Relaxed surfaces of MnFe2Si (Fm-3m)

Miller indices refer to the conventional cell with roughly a = 5.6 Å. A slab's termination, or an adsorbate's site, needn't be the most stable one. Unless it was free, the lattice is the bulk crystal's, which may come from another functional.

A (110) slab (20 Fe, 10 Mn and 10 Si atoms), relaxed in RPBE:
40
Lattice="6.8922 0 0 2.2974 6.5182 0 0 0 22.2384" pbc="T T F"
Mn 3.446 0 7.055
Mn 1.149 3.259 7.055
Fe 1.108 0.815 7.195
Si 5.743 1.63 7.163
Fe 3.487 2.445 7.195
Fe 5.702 4.074 7.195
Si 3.446 4.889 7.163
Fe 8.082 5.704 7.195
Mn 0 0 9.117
Si 2.297 1.63 9.121
Mn 4.595 3.259 9.117
Si 6.892 4.889 9.121
Fe 4.586 0.825 9.152
Fe 6.901 2.434 9.152
Fe 2.289 4.084 9.152
Fe 4.603 5.694 9.152
Mn 3.446 0 11.119
Fe 1.158 0.83 11.119
Si 5.743 1.63 11.119
Fe 3.437 2.429 11.119
Mn 1.149 3.259 11.119
Fe 5.753 4.089 11.119
Si 3.446 4.889 11.119
Fe 8.031 5.688 11.119
Mn 0 0 13.122
Fe 4.586 0.825 13.087
Si 2.297 1.63 13.117
Fe 6.901 2.434 13.087
Mn 4.595 3.259 13.122
Fe 2.289 4.084 13.087
Si 6.892 4.889 13.117
Fe 4.603 5.694 13.087
Fe 1.108 0.815 15.044
Fe 3.487 2.445 15.044
Fe 5.702 4.074 15.044
Fe 8.082 5.704 15.044
Si 5.743 1.63 15.075
Si 3.446 4.889 15.075
Mn 3.446 0 15.184
Mn 1.149 3.259 15.184

A (110) slab with N added as an adsorbate (20 Fe, 10 Mn, 1 N and 10 Si atoms, net moment 1.6 μB), relaxed in RPBE with the first 24 atoms held:
41
Lattice="6.8922 0 0 2.2974 6.5182 0 0 0 22.2384" pbc="T T F"
Mn 3.446 0 5.805
Mn 1.149 3.259 5.805
Fe 1.108 0.815 5.945
Si 5.743 1.63 5.913
Fe 3.487 2.445 5.945
Fe 5.702 4.074 5.945
Si 3.446 4.889 5.913
Fe 8.082 5.704 5.945
Mn 0 0 7.867
Fe 4.586 0.825 7.902
Si 2.297 1.63 7.871
Fe 6.901 2.434 7.902
Mn 4.595 3.259 7.867
Fe 2.289 4.084 7.902
Si 6.892 4.889 7.871
Fe 4.603 5.694 7.902
Mn 3.446 0 9.869
Fe 1.158 0.83 9.869
Si 5.743 1.63 9.869
Fe 3.437 2.429 9.869
Mn 1.149 3.259 9.869
Fe 5.753 4.089 9.869
Si 3.446 4.889 9.869
Fe 8.031 5.688 9.869
Fe 6.889 2.423 11.811
Fe 2.311 4.07 11.828
Fe 4.622 5.699 11.82
Fe 4.602 0.825 11.851
Si 2.312 1.638 11.872
Mn 4.593 3.255 11.865
Si 6.928 4.897 11.867
Mn 2.305 6.496 11.872
Fe 1.161 0.788 13.73
Fe 5.798 4.016 13.717
Si 5.728 1.565 13.841
Fe 3.42 2.552 13.798
Fe 8.223 5.592 13.849
Si 3.74 5.017 13.915
Mn 7.855 3.06 14.043
Mn 5.838 6.514 13.986
N 2.363 4.063 14.59

A (110) slab with O added as an adsorbate (20 Fe, 10 Mn, 1 O and 10 Si atoms, net moment 1.3 μB), relaxed in RPBE with the first 24 atoms held:
41
Lattice="6.8922 0 0 2.2974 6.5182 0 0 0 22.2384" pbc="T T F"
Mn 3.446 0 5.805
Mn 1.149 3.259 5.805
Fe 1.108 0.815 5.945
Si 5.743 1.63 5.913
Fe 3.487 2.445 5.945
Fe 5.702 4.074 5.945
Si 3.446 4.889 5.913
Fe 8.082 5.704 5.945
Mn 0 0 7.867
Fe 4.586 0.825 7.902
Si 2.297 1.63 7.871
Fe 6.901 2.434 7.902
Mn 4.595 3.259 7.867
Fe 2.289 4.084 7.902
Si 6.892 4.889 7.871
Fe 4.603 5.694 7.902
Mn 3.446 0 9.869
Fe 1.158 0.83 9.869
Si 5.743 1.63 9.869
Fe 3.437 2.429 9.869
Mn 1.149 3.259 9.869
Fe 5.753 4.089 9.869
Si 3.446 4.889 9.869
Fe 8.031 5.688 9.869
Si 2.301 1.634 11.844
Fe 6.902 2.436 11.834
Fe 2.292 4.081 11.837
Fe 4.606 5.698 11.847
Mn 0.023 0.004 11.875
Fe 4.594 0.816 11.855
Mn 4.578 3.249 11.864
Si 6.896 4.892 11.868
Si 5.795 1.642 13.823
Fe 5.742 4.015 13.757
Si 3.438 4.87 13.833
Fe 8.033 5.775 13.795
Fe 1.12 0.832 13.862
Fe 3.537 2.395 13.904
Mn 1.179 3.315 14.011
Mn 5.686 6.431 14.061
O 2.532 1.302 15.056
